Relaxed structures: Pm-3m KMgF3(110) on P-3m1 BaMg2As2(0001)

4 cells of KMgF3(110) on 5 of BaMg2As2(0001), with [001] along [1-100]; the film is strained by +0.0% and −2.0% in the plane and +0.8% along its normal. The learned potential PET-MAD placed the film on the substrate, for up to three pairs of terminations. DFT then relaxed up to 6 Å on each side of the interface, with the rest of the substrate held and the rest of the film rigid, and the same atoms of each slab alone.

The interface (30 As, 15 Ba, 84 F, 28 K and 58 Mg atoms), relaxed in r2SCAN+rVV10:
215
Lattice="0 7.7389 0 -11.1701 -3.8694 0 0 0 56" pbc="T T F"
Mg -8.941 -2.578 6.793
Mg -6.707 1.292 6.793
Mg -2.239 1.292 6.793
Mg -4.473 5.161 6.793
Mg -0.004 5.161 6.793
As -6.705 -1.29 7.37
As -8.939 2.58 7.37
As -4.471 2.58 7.37
As -0.003 2.58 7.37
As -2.237 6.449 7.37
Ba -11.168 -3.865 9.567
Ba -8.934 0.005 9.567
Ba -4.466 0.005 9.567
Ba -6.7 3.874 9.567
Ba -2.232 3.874 9.567
As -8.936 -2.58 11.673
As -6.702 1.29 11.673
As -2.234 1.29 11.673
As -4.468 5.159 11.673
As 0 5.159 11.673
Mg -6.702 -1.29 12.471
Mg -8.936 2.58 12.471
Mg -4.468 2.58 12.471
Mg 0 2.58 12.471
Mg -2.234 6.449 12.471
Mg -8.936 -2.58 14.368
Mg -6.702 1.29 14.368
Mg -2.234 1.29 14.368
Mg -4.468 5.159 14.368
Mg 0 5.159 14.368
As -6.702 -1.29 15.167
As -8.936 2.58 15.167
As -4.468 2.58 15.167
As 0 2.58 15.167
As -2.234 6.449 15.167
Ba -8.936 0 17.284
Ba -4.468 0 17.284
Ba 0 0 17.284
Ba -6.702 3.869 17.284
Ba -2.234 3.869 17.284
As -8.936 -2.58 19.402
As -6.702 1.29 19.402
As -2.234 1.29 19.402
As -4.468 5.159 19.402
As 0 5.159 19.402
Mg -6.702 -1.29 20.2
Mg -8.936 2.58 20.2
Mg -4.468 2.58 20.2
Mg 0 2.58 20.2
Mg -2.234 6.449 20.2
Mg -8.936 -2.58 22.097
Mg -6.702 1.29 22.097
Mg -2.234 1.29 22.097
Mg -4.468 5.159 22.097
Mg 0 5.159 22.097
As -6.702 -1.29 22.896
As -8.936 2.58 22.896
As -4.468 2.58 22.896
As 0 2.58 22.896
As -2.234 6.449 22.896
Ba -8.973 0.039 24.994
Ba -4.418 0.041 24.992
Ba -6.689 3.796 24.974
Ba -0.02 -0.005 25.052
Ba -2.202 3.886 25.064
As -8.859 -2.615 26.968
As -4.522 5.149 27.008
As -2.102 1.337 27.253
As -0.161 5.237 27.368
Mg -6.693 -1.303 27.519
As -6.7 1.308 27.485
Mg -10.918 -1.226 27.881
Mg -9.053 2.622 27.894
Mg -4.34 2.618 27.868
Mg -2.502 6.548 27.935
F -9.921 -1.076 29.587
F -3.892 2.791 29.748
F -3.373 -1.122 29.815
F -9.23 2.752 29.846
K -8.058 4.806 30.685
K -8.014 0.711 30.751
K -2.407 0.928 30.843
K -2.364 4.574 30.839
Mg -4.966 -1.131 30.982
F -5.207 0.792 31.05
F -5.333 4.701 30.963
F -10.898 -3.068 31.079
Mg -10.696 2.732 31.086
Mg -5.178 2.748 31.105
Mg -10.755 -1.128 31.226
F -10.858 0.807 31.219
F -6.604 -1.116 32.245
F -6.701 2.738 32.271
F -1.083 6.629 32.3
F -1.094 2.728 32.384
F -9.336 -1.166 32.468
F -3.818 -1.169 32.517
F -3.844 2.786 32.512
F -9.44 2.779 32.552
Mg -7.905 -1.125 33.802
F -7.933 0.808 33.821
K -5.165 0.793 33.835
F -2.381 0.814 33.849
Mg -7.953 2.749 33.815
K -5.174 4.7 33.847
Mg -2.361 6.614 33.819
K -10.745 -3.072 33.886
K -10.735 0.829 33.899
Mg -2.394 2.749 33.866
F -7.904 4.685 33.853
F -2.337 4.679 33.865
F -6.514 -1.113 35.215
F -6.518 2.739 35.208
F -0.948 2.74 35.238
F -0.936 6.626 35.221
F -9.318 -1.121 35.25
F -3.731 -1.124 35.275
F -9.309 2.747 35.285
F -3.746 2.751 35.283
F -10.731 -3.055 36.664
Mg -10.731 -1.121 36.664
Mg -5.146 -1.12 36.664
F -10.731 0.814 36.664
K -7.939 0.814 36.664
F -5.146 0.814 36.664
K -2.354 0.814 36.664
Mg -10.731 2.749 36.664
Mg -5.146 2.749 36.664
K -7.939 4.684 36.664
F -5.146 4.684 36.664
K -2.354 4.684 36.664
F -9.335 -1.12 38.071
F -6.543 -1.121 38.071
F -3.75 -1.121 38.071
F -9.335 2.749 38.071
F -6.543 2.749 38.071
F -3.75 2.749 38.071
F -0.957 2.749 38.071
F -0.957 6.618 38.071
K -10.731 -3.055 39.479
Mg -7.939 -1.121 39.479
K -10.731 0.814 39.479
F -7.939 0.814 39.479
K -5.146 0.814 39.479
F -2.354 0.814 39.479
Mg -7.939 2.749 39.479
Mg -2.354 2.749 39.479
F -7.939 4.684 39.479
K -5.146 4.684 39.479
F -2.354 4.684 39.479
Mg -2.354 6.618 39.479
F -9.335 -1.12 40.886
F -6.543 -1.121 40.886
F -3.75 -1.121 40.886
F -9.335 2.749 40.886
F -6.543 2.749 40.886
F -3.75 2.749 40.886
F -0.957 2.749 40.886
F -0.957 6.618 40.886
F -10.731 -3.055 42.293
Mg -10.731 -1.121 42.293
Mg -5.146 -1.12 42.293
F -10.731 0.814 42.293
K -7.939 0.814 42.293
F -5.146 0.814 42.293
K -2.354 0.814 42.293
Mg -10.731 2.749 42.293
Mg -5.146 2.749 42.293
K -7.939 4.684 42.293
F -5.146 4.684 42.293
K -2.354 4.684 42.293
F -9.335 -1.12 43.7
F -6.543 -1.121 43.7
F -3.75 -1.121 43.7
F -9.335 2.749 43.7
F -6.543 2.749 43.7
F -3.75 2.749 43.7
F -0.957 2.749 43.7
F -0.957 6.618 43.7
K -10.767 -3.058 45.087
Mg -7.945 -1.12 45.127
K -10.767 0.811 45.087
F -7.93 0.814 45.114
K -5.182 0.811 45.087
F -2.345 0.814 45.114
Mg -7.945 2.749 45.127
Mg -2.36 2.749 45.127
F -7.93 4.684 45.114
K -5.182 4.681 45.087
F -2.345 4.684 45.114
Mg -2.36 6.619 45.127
F -9.423 -1.121 46.419
F -3.838 -1.12 46.419
F -9.423 2.749 46.419
F -3.838 2.749 46.419
F -6.641 -1.119 46.645
F -6.641 2.75 46.645
F -1.056 2.75 46.645
F -1.056 6.62 46.645
Mg -10.673 -1.119 47.873
Mg -5.088 -1.119 47.873
Mg -10.673 2.751 47.873
Mg -5.088 2.751 47.873
F -10.989 -3.054 48.019
F -10.989 0.816 48.019
F -5.404 0.816 48.019
F -5.404 4.685 48.019
K -8.054 0.819 48.137
K -2.469 0.819 48.137
K -8.054 4.688 48.137
K -2.469 4.688 48.137
F -9.32 -1.117 49.16
F -3.735 -1.117 49.16
F -9.32 2.752 49.16
F -3.735 2.752 49.16

The strained slab of Pm-3m KMgF3(110) alone (84 F, 28 K and 28 Mg atoms), relaxed in r2SCAN+rVV10:
140
Lattice="0 7.7389 0 -11.1701 -3.8694 0 0 0 33.6" pbc="T T F"
F -9.273 -1.1 7.138
F -3.688 -1.1 7.137
F -9.272 2.769 7.138
F -3.687 2.77 7.138
K -8.025 0.834 8.139
K -2.438 0.834 8.135
K -8.023 4.704 8.136
K -2.438 4.705 8.138
F -10.947 -3.036 8.268
F -10.946 0.834 8.269
F -5.362 0.834 8.269
F -5.362 4.703 8.268
Mg -10.642 -1.101 8.401
Mg -5.057 -1.101 8.401
Mg -10.642 2.769 8.401
Mg -5.057 2.769 8.401
F -6.624 -1.101 9.616
F -6.623 2.769 9.616
F -1.039 2.768 9.615
F -1.039 6.638 9.615
F -9.414 -1.102 9.874
F -3.829 -1.102 9.874
F -9.414 2.768 9.875
F -3.829 2.768 9.874
Mg -7.919 -1.102 11.145
Mg -7.919 2.768 11.145
Mg -2.334 2.768 11.145
Mg -2.334 6.638 11.145
K -10.735 -3.037 11.184
K -10.735 0.833 11.185
F -7.907 0.833 11.155
K -5.152 0.833 11.183
F -2.322 0.833 11.156
F -7.907 4.703 11.157
K -5.151 4.702 11.184
F -2.321 4.703 11.156
F -6.495 -1.101 12.54
F -6.495 2.768 12.54
F -0.91 2.768 12.54
F -0.91 6.637 12.54
F -9.285 -1.101 12.602
F -3.7 -1.102 12.602
F -9.285 2.767 12.602
F -3.7 2.768 12.602
F -10.704 -3.037 13.984
Mg -10.704 -1.102 13.984
Mg -5.119 -1.102 13.984
F -10.704 0.833 13.984
K -7.911 0.833 13.984
F -5.119 0.833 13.984
K -2.326 0.833 13.984
Mg -10.704 2.767 13.984
Mg -5.119 2.767 13.984
K -7.911 4.702 13.984
F -5.119 4.702 13.984
K -2.326 4.702 13.984
F -9.308 -1.102 15.391
F -6.515 -1.102 15.391
F -3.723 -1.102 15.391
F -9.308 2.767 15.391
F -6.515 2.767 15.391
F -3.723 2.767 15.391
F -0.93 2.767 15.391
F -0.93 6.637 15.391
K -10.704 -3.037 16.799
Mg -7.911 -1.102 16.799
K -10.704 0.833 16.799
F -7.911 0.833 16.799
K -5.119 0.833 16.799
F -2.326 0.833 16.799
Mg -7.911 2.767 16.799
Mg -2.326 2.767 16.799
F -7.911 4.702 16.799
K -5.119 4.702 16.799
F -2.326 4.702 16.799
Mg -2.326 6.637 16.799
F -9.308 -1.102 18.206
F -6.515 -1.102 18.206
F -3.723 -1.102 18.206
F -9.308 2.767 18.206
F -6.515 2.767 18.206
F -3.723 2.767 18.206
F -0.93 2.767 18.206
F -0.93 6.637 18.206
F -10.704 -3.037 19.613
Mg -10.704 -1.102 19.613
Mg -5.119 -1.102 19.613
F -10.704 0.833 19.613
K -7.911 0.833 19.613
F -5.119 0.833 19.613
K -2.326 0.833 19.613
Mg -10.704 2.767 19.613
Mg -5.119 2.767 19.613
K -7.911 4.702 19.613
F -5.119 4.702 19.613
K -2.326 4.702 19.613
F -9.308 -1.102 21.02
F -6.515 -1.102 21.02
F -3.723 -1.102 21.02
F -9.308 2.767 21.02
F -6.515 2.767 21.02
F -3.723 2.767 21.02
F -0.93 2.767 21.02
F -0.93 6.637 21.02
K -10.74 -3.04 22.407
Mg -7.917 -1.102 22.447
K -10.74 0.829 22.407
F -7.903 0.833 22.434
K -5.154 0.829 22.407
F -2.318 0.833 22.434
Mg -7.917 2.768 22.447
Mg -2.332 2.768 22.447
F -7.903 4.702 22.434
K -5.154 4.699 22.407
F -2.318 4.702 22.434
Mg -2.332 6.637 22.447
F -9.396 -1.102 23.739
F -3.811 -1.102 23.739
F -9.396 2.767 23.739
F -3.811 2.767 23.739
F -6.614 -1.101 23.965
F -6.614 2.769 23.965
F -1.028 2.769 23.965
F -1.028 6.638 23.965
Mg -10.645 -1.1 25.193
Mg -5.06 -1.1 25.193
Mg -10.645 2.769 25.193
Mg -5.06 2.769 25.193
F -10.962 -3.035 25.338
F -10.962 0.834 25.338
F -5.377 0.834 25.338
F -5.377 4.704 25.338
K -8.027 0.837 25.457
K -2.442 0.837 25.457
K -8.027 4.707 25.457
K -2.442 4.707 25.457
F -9.293 -1.099 26.48
F -3.708 -1.099 26.48
F -9.293 2.771 26.48
F -3.708 2.771 26.48
